Relaxed structures: P63/mmc Tc(0001) on Immm K2PtS2(001)

12 cells of Tc(0001) on 3 of K2PtS2(001), with [11-20] along [110]; the film is strained by +2.5% and −3.9% in the plane and +0.7% along its normal. The learned potential PET-MAD placed the film on the substrate, for up to three pairs of terminations. DFT then relaxed up to 6 Å on each side of the interface, with the rest of the substrate held and the rest of the film rigid, and the same atoms of each slab alone.

The interface (K30Pt15S30Tc72), relaxed in r2SCAN+rVV10:
147
Lattice="3.6101 7.0572 0 -7.2203 7.0572 0 0 0 50.4" pbc="T T F"
K -1.803 3.534 7.23
K 1.807 3.534 7.23
K -1.803 10.591 7.23
Pt -5.419 7.059 8.748
Pt -1.809 7.059 8.748
Pt 1.801 7.059 8.748
S -0.004 1.531 8.753
S -3.614 5.529 8.757
S -0.004 5.529 8.757
S -3.614 8.588 8.753
S -0.004 8.588 8.753
S -3.614 12.586 8.757
K -1.811 3.529 10.642
K 1.799 3.529 10.642
K -1.811 10.586 10.642
K -7.219 7.057 11.637
K -3.609 7.057 11.637
K 0.001 7.057 11.637
S -1.805 1.993 13.457
Pt -3.61 3.529 13.457
Pt 0 3.529 13.457
S -1.805 5.064 13.457
S 1.805 5.064 13.457
S -5.415 9.05 13.457
S -1.805 9.05 13.457
Pt -3.61 10.586 13.457
S -1.805 12.121 13.457
K 0 0 15.248
K -3.61 7.057 15.248
K 0 7.057 15.248
K -1.805 3.529 16.32
K 1.805 3.529 16.32
K -1.805 10.586 16.32
S 0 1.535 18.111
S -3.61 5.522 18.111
S 0 5.522 18.111
Pt -5.415 7.057 18.111
Pt -1.805 7.057 18.111
Pt 1.805 7.057 18.111
S -3.61 8.593 18.111
S 0 8.593 18.111
S -3.61 12.579 18.111
K -1.805 3.529 19.902
K 1.805 3.529 19.902
K -1.805 10.586 19.902
K 0 0 20.974
K -3.61 7.057 20.974
K 0 7.057 20.974
S -1.805 1.993 22.765
Pt -3.61 3.529 22.765
Pt 0 3.529 22.765
S -1.805 5.064 22.765
S 1.805 5.064 22.765
S -5.415 9.05 22.765
S -1.805 9.05 22.765
Pt -3.61 10.586 22.765
S -1.805 12.121 22.765
K -3.61 7.053 24.566
K 0 7.053 24.566
K -3.61 14.111 24.569
K -1.805 3.526 25.618
K -5.415 10.583 25.618
K -1.805 10.585 25.617
S -0.001 1.504 27.417
S -3.611 5.538 27.425
S 0 5.536 27.423
Pt -1.805 7.048 27.435
Pt 1.805 7.048 27.437
Pt -5.416 7.05 27.437
S -3.61 8.561 27.41
S 0 8.56 27.411
S -3.608 12.594 27.43
K -1.806 3.518 29.112
K -5.414 10.575 29.112
K -1.805 10.555 29.113
Tc -4.238 5.487 32.344
Tc -1.532 5.489 32.35
Tc 1.173 5.488 32.347
Tc -5.751 7.845 32.346
Tc -3.043 7.845 32.346
Tc -0.334 7.846 32.344
Tc 2.373 7.847 32.344
Tc -3.339 12.543 32.342
Tc -2.745 3.136 32.375
Tc -0.029 3.135 32.367
Tc -4.534 10.19 32.377
Tc -1.834 10.192 32.384
Tc -1.345 2.337 34.409
Tc -2.854 4.698 34.4
Tc -0.146 4.696 34.4
Tc -7.066 7.047 34.395
Tc -4.359 7.047 34.396
Tc -1.651 7.047 34.397
Tc 1.057 7.047 34.396
Tc -5.861 9.394 34.41
Tc -3.153 9.392 34.416
Tc -0.442 9.392 34.415
Tc -4.658 11.755 34.399
Tc -1.952 11.758 34.4
Tc -2.712 3.16 36.691
Tc -0.005 3.16 36.691
Tc -4.215 5.511 36.692
Tc -1.507 5.511 36.691
Tc 1.2 5.512 36.691
Tc -5.718 7.863 36.687
Tc -3.011 7.863 36.688
Tc -0.303 7.863 36.688
Tc 2.405 7.863 36.687
Tc -4.518 10.217 36.691
Tc -1.809 10.218 36.691
Tc -3.313 12.569 36.692
Tc -1.376 2.366 38.814
Tc -2.88 4.718 38.814
Tc -0.172 4.718 38.814
Tc -7.092 7.071 38.814
Tc -4.384 7.071 38.814
Tc -1.676 7.071 38.814
Tc 1.031 7.071 38.814
Tc -5.888 9.423 38.814
Tc -3.181 9.423 38.814
Tc -0.473 9.423 38.814
Tc -4.685 11.775 38.814
Tc -1.977 11.775 38.814
Tc -2.718 3.162 41.029
Tc -0.01 3.162 41.029
Tc -4.222 5.514 41.029
Tc -1.515 5.514 41.029
Tc 1.193 5.514 41.029
Tc -5.726 7.867 41.029
Tc -3.019 7.867 41.029
Tc -0.311 7.867 41.029
Tc 2.396 7.867 41.029
Tc -4.523 10.219 41.029
Tc -1.815 10.219 41.029
Tc -3.32 12.572 41.029
Tc -1.394 2.363 43.146
Tc -2.898 4.716 43.146
Tc -0.19 4.716 43.146
Tc -7.11 7.068 43.146
Tc -4.402 7.068 43.146
Tc -1.695 7.068 43.146
Tc 1.013 7.068 43.146
Tc -5.906 9.42 43.146
Tc -3.199 9.42 43.146
Tc -0.491 9.42 43.146
Tc -4.703 11.773 43.146
Tc -1.995 11.773 43.146

The strained slab of P63/mmc Tc(0001) alone (Tc72), relaxed in r2SCAN+rVV10:
72
Lattice="3.6101 7.0572 0 -7.2203 7.0572 0 0 0 24" pbc="T T F"
Tc -2.738 3.104 6.625
Tc -0.03 3.104 6.625
Tc -4.242 5.456 6.625
Tc -1.535 5.456 6.625
Tc 1.173 5.456 6.625
Tc -5.746 7.809 6.625
Tc -3.039 7.809 6.625
Tc -0.331 7.809 6.625
Tc 2.377 7.809 6.625
Tc -4.543 10.161 6.625
Tc -1.835 10.161 6.625
Tc -3.34 12.513 6.625
Tc -1.343 2.312 8.668
Tc -2.847 4.665 8.668
Tc -0.139 4.665 8.668
Tc -7.059 7.017 8.668
Tc -4.351 7.017 8.668
Tc -1.643 7.017 8.668
Tc 1.064 7.017 8.668
Tc -5.855 9.369 8.668
Tc -3.148 9.369 8.668
Tc -0.44 9.369 8.668
Tc -4.652 11.722 8.668
Tc -1.944 11.722 8.668
Tc -2.707 3.134 10.961
Tc 0 3.134 10.961
Tc -4.212 5.486 10.961
Tc -1.504 5.486 10.961
Tc 1.204 5.486 10.961
Tc -5.716 7.839 10.961
Tc -3.008 7.839 10.961
Tc -0.301 7.839 10.961
Tc 2.407 7.839 10.961
Tc -4.513 10.191 10.961
Tc -1.805 10.191 10.961
Tc -3.309 12.543 10.961
Tc -1.371 2.339 13.086
Tc -2.875 4.691 13.086
Tc -0.168 4.691 13.086
Tc -7.087 7.044 13.086
Tc -4.38 7.044 13.086
Tc -1.672 7.044 13.086
Tc 1.036 7.044 13.086
Tc -5.884 9.396 13.086
Tc -3.176 9.396 13.086
Tc -0.469 9.396 13.086
Tc -4.68 11.748 13.086
Tc -1.973 11.748 13.086
Tc -2.713 3.135 15.301
Tc -0.006 3.135 15.301
Tc -4.218 5.487 15.301
Tc -1.51 5.487 15.301
Tc 1.198 5.487 15.301
Tc -5.722 7.84 15.301
Tc -3.014 7.84 15.301
Tc -0.307 7.84 15.301
Tc 2.401 7.84 15.301
Tc -4.519 10.192 15.301
Tc -1.811 10.192 15.301
Tc -3.315 12.545 15.301
Tc -1.389 2.336 17.418
Tc -2.893 4.689 17.418
Tc -0.186 4.689 17.418
Tc -7.105 7.041 17.418
Tc -4.398 7.041 17.418
Tc -1.69 7.041 17.418
Tc 1.018 7.041 17.418
Tc -5.902 9.393 17.418
Tc -3.194 9.393 17.418
Tc -0.487 9.393 17.418
Tc -4.699 11.746 17.418
Tc -1.991 11.746 17.418
